Relaxed point defects in Ba2Sr2Au3 (Cmcm)

Each is one defect in a periodic cell, named by the atoms that it adds and removes. Nearby atoms may have rearranged, and its site needn't be the most stable one. Unless it was free, the lattice is the bulk crystal's, which may come from another functional.

One Sr vacancy (Au30Ba20Sr19), relaxed in r2SCAN:
69
Lattice="0 0 19.1203 0 12.052 -19.1203 -10.7927 18.078 -19.1203" pbc="T T T"
Sr -8.646 24.104 -28.68
Au -6.512 21.623 -23.884
Sr -8.683 24.162 -23.847
Au -4.317 17.47 -21.498
Ba -2.13 14.81 -21.428
Ba -8.663 20.836 -21.428
Sr -6.479 18.078 -19.12
Sr -8.614 24.104 -19.12
Ba -4.353 15.291 -16.743
Au -4.317 18.686 -16.743
Ba -6.439 21.317 -16.743
Au -2.313 12.628 -16.605
Au -8.48 18.654 -16.605
Au -6.512 14.534 -14.356
Au -2.121 14.569 -14.379
Au -8.671 20.595 -14.379
Sr -8.683 24.046 -14.393
Sr -4.342 11.998 -14.296
Sr 0 12.009 -14.29
Sr -6.451 18.024 -14.296
Ba -2.153 9.23 -11.922
Au -6.507 12.627 -11.948
Au -2.168 12.627 -11.92
Ba -8.639 15.256 -11.922
Ba -4.302 15.26 -11.937
Au -8.624 18.653 -11.92
Au -4.285 18.653 -11.948
Ba -6.491 21.286 -11.937
Sr -4.348 12.052 -9.56
Sr -6.445 18.078 -9.56
Au 0 5.448 -7.165
Ba -4.302 8.844 -7.184
Ba 0 8.835 -7.186
Au -6.507 11.477 -7.172
Au -2.168 11.477 -7.2
Ba -6.491 14.87 -7.184
Ba -2.153 14.874 -7.198
Au -8.624 17.503 -7.2
Au -4.285 17.503 -7.172
Ba -8.639 20.9 -7.198
Sr -4.342 12.106 -4.824
Au -4.28 15.597 -4.764
Sr -6.451 18.132 -4.824
Au 0 3.501 -4.743
Sr -2.11 6.084 -4.727
Au -2.121 9.535 -4.741
Au -8.671 15.561 -4.741
Au -2.313 11.476 -2.515
Au -8.48 17.502 -2.515
Ba -4.353 8.813 -2.377
Au -6.476 11.444 -2.378
Ba -6.439 14.839 -2.377
Au 0 5.44 -2.315
Ba 0 9.067 -2.131
Sr -2.179 6.026 0
Sr -4.313 12.052 0
Ba 0 2.985 2.131
Au 0 6.612 2.315
Ba -2.13 9.294 2.308
Ba -8.663 15.32 2.308
Au -6.476 12.66 2.378
Sr -2.11 5.968 4.727
Au 0 8.551 4.743
Au -4.28 8.508 4.764
Ba 0 3.217 7.186
Au 0 6.604 7.165
Sr 0 0 9.56
Sr -2.147 6.026 9.56
Sr 0 0.043 14.29
